Relaxed point defects in CuLi3Ga2Al2Ge8N16 (P1)

Each is one defect in a periodic cell, named by the atoms that it adds and removes. Nearby atoms may have rearranged, and its site needn't be the most stable one. Unless it was free, the lattice is the bulk crystal's, which may come from another functional.

Ga in place of one N atom (Al4Cu2Ga5Ge16Li6N31, charge +2), loosely relaxed in r2SCAN:
64
Lattice="6.3116 -7.4396 0.0003 -6.3236 0.4203 -7.4243 6.3237 0.4209 -7.4244" pbc="T T T"
Al 1.645 -0.499 -13.682
N 1.757 -2.254 -13.013
Ge 6.385 -5.601 -12.504
N 4.871 -6.662 -12.345
N 7.853 -6.707 -12.278
Ge 3.199 -2.499 -11.946
N 6.349 -4.338 -11.041
N 3.309 -4.123 -11.047
N 3.219 -1.122 -10.63
Ga -1.513 -0.091 -10.619
Ge 1.624 -0.116 -10.622
N 0.083 -1.153 -10.41
Li 4.73 -2.215 -10.265
Ga 1.639 -4.467 -10.046
Ge 4.794 -4.541 -9.954
Ga 7.999 -4.509 -9.961
N 1.701 -6.242 -9.271
N 8.046 -6.286 -9.247
N 4.691 -6.2 -9.21
Ge 0.039 -2.075 -8.811
N 1.53 -3.143 -8.724
Li 3.128 -2.032 -8.702
N -1.432 -3.177 -8.596
N 4.898 -3.171 -8.624
N 7.904 -3.176 -8.559
Ge 6.437 -2.084 -8.639
Ge 3.163 -6.389 -8.116
Ge 9.537 -6.382 -8.129
Cu 0.074 -6.413 -8.004
Cu 6.389 -6.374 -8.017
N 0.018 -0.889 -7.345
N -3.117 -0.615 -7.264
N 3.22 -0.594 -7.3
N 6.344 -0.922 -7.211
Ge 1.651 -3.773 -6.964
N 3.152 -4.965 -6.928
N 9.536 -4.993 -6.871
Al -1.494 -4.019 -6.929
Al 4.714 -3.972 -6.89
Ge 7.963 -4.002 -6.897
N 0.092 -4.958 -6.591
N 6.357 -4.926 -6.587
Al 1.618 -0.919 -6.413
Ge -1.532 -0.914 -6.319
Ge 4.725 -0.947 -6.243
N 4.418 -2.66 -5.555
N -1.471 -2.674 -5.508
Ge 6.367 -5.995 -5.059
Li 9.526 -6.015 -5.09
Li 3.177 -5.945 -5.124
N 4.863 -7.065 -4.983
N 1.497 0.223 -4.91
Ga 0.418 -2.965 -4.499
Li 6.299 -2.966 -4.498
Ge 3.014 -2.91 -4.279
N 6.333 -4.817 -3.629
N 3.273 -4.611 -3.567
Ge 1.648 -0.495 -3.182
Ga -1.561 -0.334 -3.234
N 3.19 -1.505 -3.059
N 0.049 -1.588 -2.915
Ge 4.815 -4.847 -2.553
N 4.715 -6.557 -1.785
Li 3.233 -2.471 -1.308

Ga in place of one N atom (Al4Cu2Ga5Ge16Li6N31, charge +4), loosely relaxed in r2SCAN:
64
Lattice="6.3116 -7.4396 0.0003 -6.3236 0.4203 -7.4243 6.3237 0.4209 -7.4244" pbc="T T T"
Al 1.581 -0.467 -13.603
N 1.874 -2.278 -13.107
Ge 6.339 -5.657 -12.384
N 4.841 -6.705 -12.31
N 7.843 -6.715 -12.202
Ge 3.226 -2.52 -11.797
N 6.319 -4.386 -11.019
N 3.243 -4.162 -10.971
Ga -1.528 -0.106 -10.578
N 3.175 -1.157 -10.535
Ge 1.617 -0.139 -10.533
N 0.072 -1.185 -10.302
Ga 7.922 -4.509 -9.957
Ga 1.633 -4.491 -9.935
Ge 4.786 -4.466 -9.938
N 8.061 -6.265 -9.214
N 4.682 -6.19 -9.205
N 1.666 -6.278 -9.125
Ge 0.01 -2.052 -8.666
Li 3.227 -2.091 -8.714
Ge 6.406 -2.055 -8.65
N -1.528 -3.175 -8.469
N 1.476 -3.181 -8.528
N 4.964 -3.222 -8.55
N 7.962 -3.171 -8.401
Ge 3.219 -6.472 -8.105
Ge 9.506 -6.42 -8.063
Cu 6.388 -6.396 -8.031
Cu 0.079 -6.181 -7.73
Al -3.023 -2.637 -7.251
N 0.052 -0.872 -7.224
N 6.361 -0.807 -7.23
N -3.073 -0.701 -7.176
N 3.201 -0.624 -7.229
Ge 1.701 -4.014 -6.911
Al 4.756 -4.026 -6.88
N 3.202 -5.089 -6.835
N 9.487 -4.985 -6.839
Ga -1.242 -4.352 -6.782
Ge 7.786 -4.196 -6.783
N 6.252 -5.098 -6.487
Ge 4.759 -0.953 -6.25
Al 1.634 -0.95 -6.227
Ge -1.435 -0.865 -6.147
N -1.716 -2.72 -5.684
N 1.686 -2.749 -5.565
N 4.696 -2.688 -5.58
Li 3.179 -5.984 -4.967
Li 9.493 -6.036 -5.001
Ge 6.325 -6.034 -4.878
N 4.829 -7.109 -4.766
N 7.793 -7.147 -4.801
Ge 3.209 -2.897 -4.513
Li 6.356 -2.957 -4.428
Li 0.042 -2.942 -4.407
N 6.318 -4.785 -3.505
N 3.244 -4.469 -3.48
N 3.157 -1.506 -3.256
Ge 1.595 -0.519 -3.128
Ga -1.516 -0.542 -3.035
N 0.096 -1.61 -2.853
Ge 4.783 -4.894 -2.487
Li 3.154 -2.948 -2.105
N 4.746 -6.573 -1.651

Ga in place of one N atom (Al4Cu2Ga5Ge16Li6N31, charge -2), loosely relaxed in r2SCAN:
64
Lattice="6.3116 -7.4396 0.0003 -6.3236 0.4203 -7.4243 6.3237 0.4209 -7.4244" pbc="T T T"
Al 1.599 -0.551 -13.639
N 1.679 -2.259 -12.862
Ge 6.311 -5.634 -12.436
N 4.796 -6.669 -12.322
N 7.796 -6.715 -12.266
Ge 3.206 -2.412 -11.803
N 6.276 -4.529 -10.957
N 3.241 -4.07 -10.965
Ge 1.534 -0.052 -10.566
Ga -1.545 -0.028 -10.565
N 3.046 -1.062 -10.534
N 0.026 -1.118 -10.293
Ga 1.598 -4.411 -9.968
Ge 4.758 -4.408 -9.887
Ga 7.87 -4.39 -9.892
N 1.709 -6.153 -9.191
N 7.981 -6.218 -9.201
N 4.641 -6.144 -9.173
Ge -0.001 -2.029 -8.685
Li 3.216 -2.035 -8.743
N -1.486 -3.133 -8.582
Ge 6.321 -2.077 -8.615
N 1.496 -3.118 -8.543
N 4.816 -3.262 -8.429
N 7.845 -3.21 -8.372
Ge 3.158 -6.388 -8.073
Ge 9.445 -6.385 -8.064
Cu 6.325 -6.359 -7.965
N 3.164 -0.614 -7.252
N -0.011 -0.871 -7.218
N -3.174 -0.606 -7.245
N 6.31 -0.885 -7.127
Al -1.632 -3.997 -6.941
Ge 1.638 -3.969 -6.903
N 3.141 -5.032 -6.79
N 9.485 -5.032 -6.785
Al 4.735 -4.032 -6.779
Ge 7.92 -4.011 -6.741
N 6.333 -4.976 -6.482
N 0.006 -4.897 -6.503
Ge 4.707 -0.96 -6.22
Ge -1.608 -0.903 -6.234
Al 1.589 -0.893 -6.219
N -1.783 -2.665 -5.665
N 1.743 -2.658 -5.611
N 4.63 -2.674 -5.488
Li 3.094 -5.946 -5.007
Li 9.512 -5.935 -4.999
Li -0.021 -3.454 -4.975
N 4.741 -6.991 -4.948
N 7.876 -7.011 -4.879
Ge 6.32 -6.018 -4.949
Li 6.31 -2.925 -4.394
Ge 3.132 -2.834 -4.384
N 6.269 -4.785 -3.538
N 3.157 -4.497 -3.549
Ga -0.028 -1.988 -3.333
N 3.219 -1.478 -3.123
Ge 1.593 -0.473 -3.136
Ga -1.632 -0.41 -3.108
Ge 4.707 -4.803 -2.53
N 4.589 -6.469 -1.723
Li 3.118 -2.444 -1.315
Cu 6.329 -6.856 -0.601

Ga in place of one N atom (Al4Cu2Ga5Ge16Li6N31, charge -4), loosely relaxed in r2SCAN:
64
Lattice="6.3116 -7.4396 0.0003 -6.3236 0.4203 -7.4243 6.3237 0.4209 -7.4244" pbc="T T T"
Al 1.593 -0.576 -13.632
N 1.688 -2.269 -12.833
Ge 6.312 -5.651 -12.449
N 4.799 -6.688 -12.33
N 7.805 -6.729 -12.279
Ge 3.237 -2.408 -11.801
N 6.285 -4.568 -10.964
N 3.309 -4.076 -10.977
Ga -1.521 -0.023 -10.561
Ge 1.568 -0.014 -10.557
N 3.073 -1.052 -10.53
N 0.065 -1.104 -10.31
Ga 1.683 -4.43 -9.998
Ga 8.002 -4.229 -10.049
Ge 4.809 -4.418 -9.872
N 1.731 -6.167 -9.198
N 8.018 -6.151 -9.227
N 4.675 -6.143 -9.147
Ge 0.036 -2.041 -8.718
Li 3.234 -2.033 -8.743
N -1.433 -3.161 -8.598
N 1.533 -3.136 -8.604
Ge 6.339 -2.1 -8.602
N 4.824 -3.273 -8.403
N 7.873 -3.217 -8.365
Ge 3.176 -6.41 -8.078
Ge 9.455 -6.371 -8.059
Cu 0.099 -6.544 -7.972
Cu 6.398 -6.323 -7.978
N -0.013 -0.842 -7.284
N 3.16 -0.61 -7.268
N -3.178 -0.626 -7.238
N 6.285 -0.968 -7.072
Al -1.621 -4.027 -6.963
Ge 1.628 -3.963 -6.941
N 3.123 -5.05 -6.806
N 9.478 -5.029 -6.763
Al 4.689 -4.012 -6.717
Ge 7.914 -4.009 -6.736
N 6.312 -4.96 -6.468
N 0.011 -4.926 -6.518
Ge -1.58 -0.929 -6.268
Al 1.582 -0.886 -6.27
Ge 4.65 -1.039 -6.168
N -1.781 -2.685 -5.702
N 1.665 -2.621 -5.75
N 4.477 -2.709 -5.4
Li 3.149 -6.03 -5.05
N 4.795 -7.047 -4.977
Ge 6.343 -6.035 -4.956
Li 9.537 -5.946 -5
Li -0.022 -3.456 -5.005
N 7.903 -7.022 -4.906
Li 6.259 -2.935 -4.392
Ge 2.824 -2.98 -4.174
N 3.42 -4.788 -3.583
N 6.384 -4.805 -3.546
Ga -0.001 -2.009 -3.342
N 3.26 -1.441 -3.067
Ge 1.64 -0.491 -3.147
Ga -1.581 -0.405 -3.063
Ge 4.845 -4.909 -2.506
N 4.693 -6.515 -1.573
Li 3.152 -2.456 -1.315

Ga in place of one N atom (Al4Cu2Ga5Ge16Li6N31, charge +3, atomic moments summing to 0.7 μB), loosely relaxed in r2SCAN:
64
Lattice="6.3116 -7.4396 0.0003 -6.3236 0.4203 -7.4243 6.3237 0.4209 -7.4244" pbc="T T T"
Al 1.651 -0.51 -13.689
N 1.751 -2.259 -13.011
Ge 6.364 -5.639 -12.482
N 4.858 -6.692 -12.326
N 7.849 -6.721 -12.279
Ge 3.187 -2.5 -11.937
N 6.356 -4.315 -11.082
N 3.299 -4.108 -11.014
N 3.221 -1.126 -10.619
Ga -1.494 -0.12 -10.605
Ge 1.63 -0.121 -10.617
N 0.108 -1.176 -10.363
Li 4.723 -2.216 -10.262
Ga 1.644 -4.456 -9.997
Ge 4.807 -4.538 -9.965
Ga 7.995 -4.492 -9.983
N 8.042 -6.269 -9.26
N 1.723 -6.249 -9.262
N 4.738 -6.205 -9.213
Ge 0.06 -2.093 -8.759
Ge 6.45 -2.09 -8.658
Li 3.127 -2.049 -8.67
N -1.435 -3.168 -8.583
N 1.541 -3.175 -8.579
N 4.91 -3.177 -8.635
N 7.909 -3.185 -8.563
Ge 9.541 -6.358 -8.153
Ge 3.203 -6.427 -8.136
Cu 6.425 -6.402 -7.992
N 0.042 -0.927 -7.284
N -3.101 -0.636 -7.268
N 3.221 -0.575 -7.303
N 6.354 -0.921 -7.231
N 3.172 -5.025 -6.923
N 9.517 -5.002 -6.865
Al -1.53 -4.03 -6.936
Ge 1.575 -4.034 -6.925
Al 4.715 -3.983 -6.915
Ge 7.951 -4.003 -6.897
N 0.001 -5.099 -6.644
N 6.346 -4.932 -6.588
Al 1.614 -0.596 -6.418
Ge -1.535 -0.913 -6.297
Ge 4.738 -0.939 -6.261
N 4.453 -2.657 -5.599
N -1.488 -2.684 -5.517
Li 3.181 -5.965 -5.107
Li 9.546 -5.973 -5.055
N 4.873 -7.054 -4.972
Ge 6.343 -5.929 -5.018
N 7.82 -7.088 -4.855
Ga 0.37 -2.951 -4.595
Li 6.312 -2.939 -4.494
Ge 3.059 -2.866 -4.357
N 6.338 -4.759 -3.589
N 3.249 -4.561 -3.608
Ge 1.653 -0.483 -3.189
Ga -1.56 -0.337 -3.238
N 3.183 -1.51 -3.086
N 0.069 -1.601 -2.953
Ge 4.791 -4.798 -2.567
N 4.693 -6.523 -1.824
Li 3.23 -2.479 -1.319
Cu 6.359 -6.9 -0.68

Ga in place of one N atom (Al4Cu2Ga5Ge16Li6N31, charge +1, atomic moments summing to 0.7 μB), loosely relaxed in r2SCAN:
64
Lattice="6.3116 -7.4396 0.0003 -6.3236 0.4203 -7.4243 6.3237 0.4209 -7.4244" pbc="T T T"
Al 1.629 -0.491 -13.686
N 1.705 -2.248 -13.006
Ge 6.389 -5.575 -12.501
N 4.88 -6.653 -12.35
N 7.852 -6.7 -12.277
Ge 3.155 -2.493 -11.944
N 6.356 -4.295 -11.06
N 3.3 -4.117 -11.045
N 3.21 -1.12 -10.621
Ga -1.515 -0.111 -10.637
Ge 1.62 -0.106 -10.616
N 0.092 -1.16 -10.401
Li 4.741 -2.224 -10.301
Ga 1.641 -4.48 -10.032
Ge 4.805 -4.535 -9.974
Ga 8.004 -4.484 -9.981
N 1.715 -6.258 -9.274
N 8.041 -6.269 -9.25
N 4.701 -6.204 -9.246
Ge 0.052 -2.081 -8.795
N 1.539 -3.156 -8.707
Li 3.129 -2.032 -8.692
N -1.427 -3.178 -8.585
N 4.901 -3.169 -8.635
N 7.899 -3.169 -8.556
Ge 6.434 -2.068 -8.644
Ge 3.186 -6.403 -8.135
Ge 9.507 -6.403 -8.102
Cu 0.093 -6.396 -7.994
Cu 6.38 -6.37 -8.025
N -0.002 -0.869 -7.356
N -3.129 -0.621 -7.274
N 3.174 -0.615 -7.252
N 6.336 -0.904 -7.217
N 3.199 -4.995 -6.947
N 9.529 -4.993 -6.869
Al -1.5 -4.015 -6.919
Al 4.742 -3.975 -6.903
Ge 7.958 -3.998 -6.895
Ge 1.712 -3.771 -6.926
N 0.106 -4.933 -6.585
N 6.365 -4.939 -6.588
Al 1.553 -0.992 -6.323
Ge -1.548 -0.928 -6.321
Ge 4.723 -0.952 -6.239
N 4.513 -2.669 -5.555
N -1.58 -2.675 -5.531
Li 9.529 -6.008 -5.087
Li 3.19 -5.949 -5.124
N 4.867 -7.079 -4.977
Ge 6.367 -5.993 -5.049
N 7.829 -7.161 -4.896
Ga 0.429 -2.841 -4.59
Li 6.294 -2.973 -4.483
Ge 3.023 -2.97 -4.355
N 6.331 -4.827 -3.608
N 3.306 -4.64 -3.547
Ge 1.654 -0.509 -3.197
Ga -1.561 -0.332 -3.217
N 3.193 -1.534 -3.108
N 0.037 -1.559 -2.883
Ge 4.821 -4.866 -2.521
N 4.704 -6.578 -1.744
Li 3.235 -2.475 -1.335

Ga in place of one N atom (Al4Cu2Ga5Ge16Li6N31, charge -1, atomic moments summing to 0.6 μB), loosely relaxed in r2SCAN:
64
Lattice="6.3116 -7.4396 0.0003 -6.3236 0.4203 -7.4243 6.3237 0.4209 -7.4244" pbc="T T T"
Al 1.593 -0.542 -13.642
N 1.678 -2.259 -12.88
Ge 6.311 -5.607 -12.419
N 4.809 -6.666 -12.315
N 7.784 -6.709 -12.256
Ge 3.186 -2.423 -11.809
N 6.28 -4.438 -10.956
N 3.237 -4.074 -10.963
Ge 1.515 -0.066 -10.564
Ga -1.534 -0.037 -10.562
N 3.023 -1.078 -10.535
N 0.021 -1.139 -10.292
Ga 1.597 -4.406 -9.955
Ge 4.746 -4.418 -9.885
Ga 7.892 -4.424 -9.89
N 1.712 -6.164 -9.205
N 7.98 -6.234 -9.2
N 4.642 -6.147 -9.174
Ge -0.002 -2.039 -8.679
Li 3.211 -2.041 -8.739
N -1.485 -3.145 -8.572
Ge 6.333 -2.156 -8.584
N 1.5 -3.118 -8.523
N 4.808 -3.273 -8.428
N 7.865 -3.233 -8.381
Ge 3.155 -6.384 -8.07
Ge 9.453 -6.396 -8.068
Cu 6.325 -6.367 -7.964
N -0.01 -0.877 -7.216
N 6.314 -0.898 -7.162
N -3.179 -0.604 -7.246
N 3.172 -0.619 -7.249
Al -1.629 -3.989 -6.924
Ge 1.623 -3.959 -6.877
N 3.128 -5.023 -6.79
N 9.497 -5.037 -6.794
Al 4.731 -4.041 -6.776
Ge 7.928 -4.026 -6.743
N 6.335 -4.977 -6.487
N 0.002 -4.901 -6.501
Ge 4.718 -0.952 -6.224
Ge -1.611 -0.897 -6.248
Al 1.595 -0.889 -6.227
N -1.756 -2.651 -5.623
N 4.631 -2.67 -5.5
N 1.707 -2.647 -5.545
N 4.737 -6.969 -4.976
Ge 6.326 -6.006 -4.952
Li 3.083 -5.938 -5.015
Li 9.524 -5.933 -5.006
Li -0.041 -3.433 -4.967
N 7.883 -7.002 -4.892
Li 6.311 -2.932 -4.402
Ge 3.157 -2.844 -4.384
N 6.275 -4.786 -3.534
N 3.168 -4.504 -3.546
Ga -0.047 -1.865 -3.252
Ga -1.732 -0.377 -3.192
Ge 1.669 -0.442 -3.172
N 3.236 -1.492 -3.12
Ge 4.717 -4.809 -2.523
N 4.59 -6.502 -1.756
Li 3.128 -2.452 -1.311
Cu 6.32 -6.885 -0.648

Ga in place of one Li atom (Al4Cu2Ga5Ge16Li5N32, charge +2), relaxed in r2SCAN:
64
Lattice="6.3116 -7.4396 0.0003 -6.3236 0.4203 -7.4243 6.3237 0.4209 -7.4244" pbc="T T T"
Al 1.586 -0.484 -13.688
N 1.622 -2.268 -12.897
Ge 6.313 -5.561 -12.402
N 4.824 -6.67 -12.312
N 7.775 -6.714 -12.26
Ge 3.193 -2.471 -11.815
N 6.279 -4.367 -10.973
N 3.198 -4.126 -10.994
Ge 1.607 -0.063 -10.587
Ga -1.61 -0.04 -10.575
N 3.128 -1.116 -10.545
N 0.037 -1.195 -10.362
Ga 1.61 -4.465 -9.923
Ga 7.896 -4.455 -9.946
Ge 4.737 -4.436 -9.942
N 7.99 -6.254 -9.214
N 1.655 -6.247 -9.226
N 4.629 -6.153 -9.194
Ge -0.003 -2.089 -8.673
Li 3.164 -2.055 -8.736
Ge 6.32 -2.075 -8.708
N -1.491 -3.181 -8.563
N 4.837 -3.18 -8.56
N 1.496 -3.158 -8.514
N 7.825 -3.154 -8.512
Ge 3.136 -6.398 -8.093
Ge 9.483 -6.402 -8.098
Cu -0.001 -6.396 -7.976
Cu 6.318 -6.396 -7.994
N -0.013 -0.895 -7.25
N 6.314 -0.909 -7.241
N -3.166 -0.608 -7.243
N 3.171 -0.612 -7.243
Al -1.591 -3.996 -6.87
Al 4.724 -4.013 -6.902
Ge 7.909 -4.011 -6.881
N 3.143 -5.001 -6.847
N 9.469 -5.006 -6.848
Ge 1.583 -3.986 -6.843
N 0.002 -4.964 -6.536
N 6.323 -4.954 -6.527
Ge -1.603 -0.926 -6.256
Ge 4.735 -0.889 -6.267
Al 1.589 -0.932 -6.248
N -1.727 -2.655 -5.558
N 1.715 -2.663 -5.532
N 4.695 -2.668 -5.491
Li 3.142 -5.994 -5.046
Ge 6.316 -6.025 -5.011
Li 9.467 -5.993 -5.039
N 4.817 -7.089 -4.89
N 7.784 -7.129 -4.828
Li -0.007 -2.943 -4.455
Ge 3.136 -2.891 -4.389
Ga 6.315 -2.932 -4.428
N 6.275 -4.714 -3.591
N 3.196 -4.55 -3.573
Ga -1.561 -0.506 -3.156
Ge 1.561 -0.521 -3.153
N 3.125 -1.536 -3.121
N 0.036 -1.581 -2.894
Ge 4.699 -4.86 -2.501
N 4.645 -6.573 -1.789
Li 3.161 -2.468 -1.31

Ga in place of one Cu atom (Al4CuGa5Ge16Li6N32, charge +2), relaxed in r2SCAN:
64
Lattice="6.3116 -7.4396 0.0003 -6.3236 0.4203 -7.4243 6.3237 0.4209 -7.4244" pbc="T T T"
Al 1.57 -0.523 -13.665
N 1.667 -2.268 -12.934
Ge 6.308 -5.578 -12.407
N 4.812 -6.671 -12.316
N 7.782 -6.711 -12.251
Ge 3.167 -2.473 -11.843
N 6.28 -4.39 -10.964
N 3.204 -4.128 -10.99
N 3.122 -1.119 -10.55
Ga -1.598 -0.09 -10.607
Ge 1.576 -0.108 -10.602
N 0.028 -1.11 -10.281
Ge 4.729 -4.402 -9.955
Ga 7.918 -4.417 -9.966
Ga 1.577 -4.443 -9.95
N 7.933 -6.253 -9.165
N 1.686 -6.236 -9.24
N 4.684 -6.161 -9.149
Ge -0.002 -2.086 -8.713
Li 3.163 -2.054 -8.735
Ge 6.321 -2.06 -8.7
N -1.483 -3.176 -8.558
N 4.847 -3.186 -8.557
N 7.811 -3.16 -8.512
N 1.492 -3.149 -8.504
Ge 3.103 -6.397 -8.07
Ga 6.31 -6.427 -8.102
Ge 9.506 -6.395 -8.069
Cu -0.003 -6.392 -7.998
N -0.02 -0.783 -7.281
N 6.308 -0.89 -7.244
N -3.168 -0.608 -7.24
N 3.158 -0.605 -7.24
Al -1.582 -3.995 -6.87
Al 4.709 -3.972 -6.869
Ge 7.929 -3.966 -6.851
N 3.141 -4.998 -6.845
N 9.471 -4.998 -6.838
Ge 1.571 -3.987 -6.837
N 6.327 -5.078 -6.639
N 0 -4.979 -6.539
Al 1.605 -0.951 -6.221
Ge -1.629 -0.936 -6.224
Ge 4.732 -0.936 -6.249
N -1.683 -2.656 -5.547
N 1.672 -2.671 -5.519
N 4.639 -2.668 -5.535
Li 3.14 -5.992 -5.037
Ge 6.309 -6.012 -4.96
Li 9.467 -5.994 -5.036
N 4.804 -7.084 -4.892
N 7.778 -7.132 -4.835
Li -0.007 -2.948 -4.426
Ge 3.159 -2.89 -4.42
Li 6.31 -2.912 -4.407
N 6.276 -4.778 -3.574
N 3.196 -4.545 -3.571
Ga -1.575 -0.502 -3.153
Ge 1.564 -0.52 -3.157
N 3.119 -1.54 -3.126
N 0.031 -1.568 -2.888
Ge 4.73 -4.847 -2.528
N 4.605 -6.565 -1.797
Li 3.16 -2.473 -1.315

Al in place of one N atom (Al5Cu2Ga4Ge16Li6N31, charge +2), loosely relaxed in r2SCAN:
64
Lattice="6.3116 -7.4396 0.0003 -6.3236 0.4203 -7.4243 6.3237 0.4209 -7.4244" pbc="T T T"
Al 1.646 -0.498 -13.69
N 1.765 -2.252 -13.017
Ge 6.378 -5.607 -12.503
N 4.87 -6.669 -12.34
N 7.851 -6.705 -12.281
Ge 3.206 -2.496 -11.947
N 6.357 -4.288 -11.075
N 3.313 -4.115 -11.039
N 3.216 -1.115 -10.634
Ga -1.508 -0.097 -10.612
Ge 1.624 -0.11 -10.623
N 0.093 -1.153 -10.403
Li 4.679 -2.195 -10.203
Ga 1.645 -4.467 -10.034
Ge 4.808 -4.53 -9.961
Ga 8.017 -4.493 -9.984
N 1.704 -6.253 -9.278
N 8.045 -6.272 -9.256
N 4.703 -6.187 -9.214
Ge 0.044 -2.076 -8.805
N 1.529 -3.151 -8.692
Ge 6.447 -2.095 -8.654
Li 3.11 -2.038 -8.669
N -1.426 -3.179 -8.59
N 4.905 -3.176 -8.615
N 7.912 -3.181 -8.562
Ge 3.169 -6.385 -8.121
Ge 9.539 -6.38 -8.139
Cu 0.085 -6.435 -8.016
Cu 6.394 -6.369 -8.013
N 0.023 -0.88 -7.346
N -3.11 -0.611 -7.263
N 3.218 -0.592 -7.299
N 6.345 -0.929 -7.227
N 3.14 -4.962 -6.925
N 9.532 -4.998 -6.872
Al -1.505 -4.022 -6.931
Al 4.706 -3.967 -6.879
Ge 7.961 -4.002 -6.898
Ge 1.611 -3.802 -6.936
N 0.064 -4.988 -6.601
N 6.354 -4.924 -6.582
Al 1.617 -0.881 -6.408
Ge -1.527 -0.91 -6.321
Ge 4.727 -0.956 -6.242
N 4.419 -2.657 -5.552
N -1.449 -2.676 -5.499
Li 9.533 -6.011 -5.085
Li 3.181 -5.943 -5.118
N 4.868 -7.06 -4.986
Ge 6.37 -5.983 -5.049
N 1.498 0.234 -4.902
Al 0.328 -2.981 -4.523
Li 6.29 -2.961 -4.501
Ge 2.973 -2.902 -4.284
N 6.346 -4.809 -3.619
N 3.296 -4.61 -3.571
Ge 1.663 -0.515 -3.188
Ga -1.552 -0.339 -3.245
N 0.058 -1.655 -2.984
N 3.208 -1.505 -3.04
Ge 4.822 -4.846 -2.553
N 4.724 -6.567 -1.789
Li 3.24 -2.473 -1.307

Al in place of one N atom (Al5Cu2Ga4Ge16Li6N31, charge +4), loosely relaxed in r2SCAN:
64
Lattice="6.3116 -7.4396 0.0003 -6.3236 0.4203 -7.4243 6.3237 0.4209 -7.4244" pbc="T T T"
Al 1.571 -0.454 -13.591
N 1.872 -2.272 -13.113
Ge 6.345 -5.641 -12.42
N 4.847 -6.7 -12.312
N 7.842 -6.711 -12.192
Ge 3.227 -2.52 -11.805
N 6.319 -4.383 -11.03
N 3.242 -4.159 -10.971
Ga -1.521 -0.104 -10.582
N 3.181 -1.157 -10.539
Ge 1.617 -0.141 -10.532
N 0.074 -1.191 -10.296
Ga 7.921 -4.514 -9.97
Ga 1.634 -4.489 -9.928
Ge 4.792 -4.466 -9.944
N 8.067 -6.264 -9.214
N 4.689 -6.189 -9.208
N 1.668 -6.277 -9.121
Ge 0.011 -2.058 -8.66
Li 3.225 -2.103 -8.712
N 4.97 -3.223 -8.552
Ge 6.407 -2.053 -8.647
N 1.473 -3.187 -8.516
N -1.531 -3.189 -8.445
N 7.969 -3.17 -8.403
Ge 3.226 -6.46 -8.105
Ge 9.507 -6.428 -8.061
Cu 6.397 -6.394 -8.034
Cu 0.106 -6.147 -7.679
Al -3.069 -2.581 -7.279
N 0.049 -0.87 -7.222
N 6.362 -0.803 -7.231
N -3.077 -0.681 -7.167
N 3.2 -0.629 -7.228
Ge 1.671 -4.051 -6.9
Al 4.758 -4.025 -6.882
N 3.208 -5.084 -6.834
N 9.502 -4.986 -6.836
Al -1.367 -4.294 -6.823
Ge 7.796 -4.202 -6.783
N 6.258 -5.096 -6.484
Al 1.634 -0.962 -6.227
Ge 4.761 -0.951 -6.249
Ge -1.435 -0.878 -6.143
N -1.722 -2.748 -5.716
N 1.685 -2.759 -5.567
N 4.7 -2.686 -5.582
Li 3.187 -5.993 -4.971
Li 9.492 -6.047 -4.987
Ge 6.329 -6.039 -4.879
N 7.797 -7.153 -4.801
N 4.836 -7.122 -4.76
Ge 3.21 -2.9 -4.521
Li 6.36 -2.959 -4.43
Li 0.051 -2.947 -4.404
N 6.32 -4.79 -3.503
N 3.251 -4.474 -3.484
N 3.162 -1.51 -3.255
Ge 1.601 -0.521 -3.123
Ga -1.51 -0.541 -3.021
N 0.1 -1.611 -2.852
Ge 4.786 -4.898 -2.485
Li 3.158 -2.966 -2.127
N 4.759 -6.568 -1.629

Al in place of one N atom (Al5Cu2Ga4Ge16Li6N31, charge -2), loosely relaxed in r2SCAN:
64
Lattice="6.3116 -7.4396 0.0003 -6.3236 0.4203 -7.4243 6.3237 0.4209 -7.4244" pbc="T T T"
Al 1.6 -0.551 -13.64
N 1.685 -2.255 -12.858
Ge 6.311 -5.643 -12.436
N 4.793 -6.669 -12.322
N 7.8 -6.714 -12.266
Ge 3.209 -2.409 -11.797
N 6.275 -4.507 -10.968
N 3.238 -4.07 -10.965
Ga -1.543 -0.021 -10.562
Ge 1.538 -0.048 -10.564
N 3.048 -1.059 -10.529
N 0.028 -1.114 -10.293
Ga 1.596 -4.412 -9.969
Ge 4.755 -4.398 -9.885
Ga 7.871 -4.381 -9.886
N 7.978 -6.212 -9.202
N 1.709 -6.15 -9.184
N 4.645 -6.135 -9.172
Ge -0.002 -2.027 -8.687
Li 3.214 -2.033 -8.742
N -1.486 -3.132 -8.584
Ge 6.327 -2.057 -8.623
N 1.496 -3.116 -8.545
N 4.815 -3.253 -8.428
N 7.847 -3.206 -8.363
Ge 3.162 -6.385 -8.073
Ge 9.441 -6.384 -8.064
Cu 6.326 -6.355 -7.963
N 3.159 -0.614 -7.251
N -0.011 -0.868 -7.22
N -3.172 -0.605 -7.245
N 6.309 -0.882 -7.121
Al -1.639 -4 -6.95
Ge 1.642 -3.966 -6.907
N 3.143 -5.029 -6.787
N 9.482 -5.033 -6.782
Al 4.735 -4.025 -6.779
Ge 7.919 -4.009 -6.736
N 6.33 -4.971 -6.478
N 0.006 -4.901 -6.507
Ge 4.703 -0.959 -6.22
Ge -1.607 -0.897 -6.235
Al 1.587 -0.886 -6.218
N -1.766 -2.665 -5.657
N 1.715 -2.658 -5.592
N 4.618 -2.672 -5.486
Li -0.034 -3.532 -5.055
Li 3.098 -5.947 -5.001
Li 9.509 -5.937 -4.995
N 4.745 -6.995 -4.942
N 7.873 -7.011 -4.875
Ge 6.32 -6.017 -4.947
Li 6.308 -2.92 -4.394
Ge 3.127 -2.827 -4.374
N 6.268 -4.782 -3.538
N 3.157 -4.496 -3.548
Al -0.018 -2.047 -3.396
N 3.226 -1.473 -3.115
Ge 1.586 -0.476 -3.119
Ga -1.605 -0.429 -3.087
Ge 4.706 -4.806 -2.531
N 4.589 -6.47 -1.719
Li 3.119 -2.443 -1.313
Cu 6.328 -6.863 -0.604
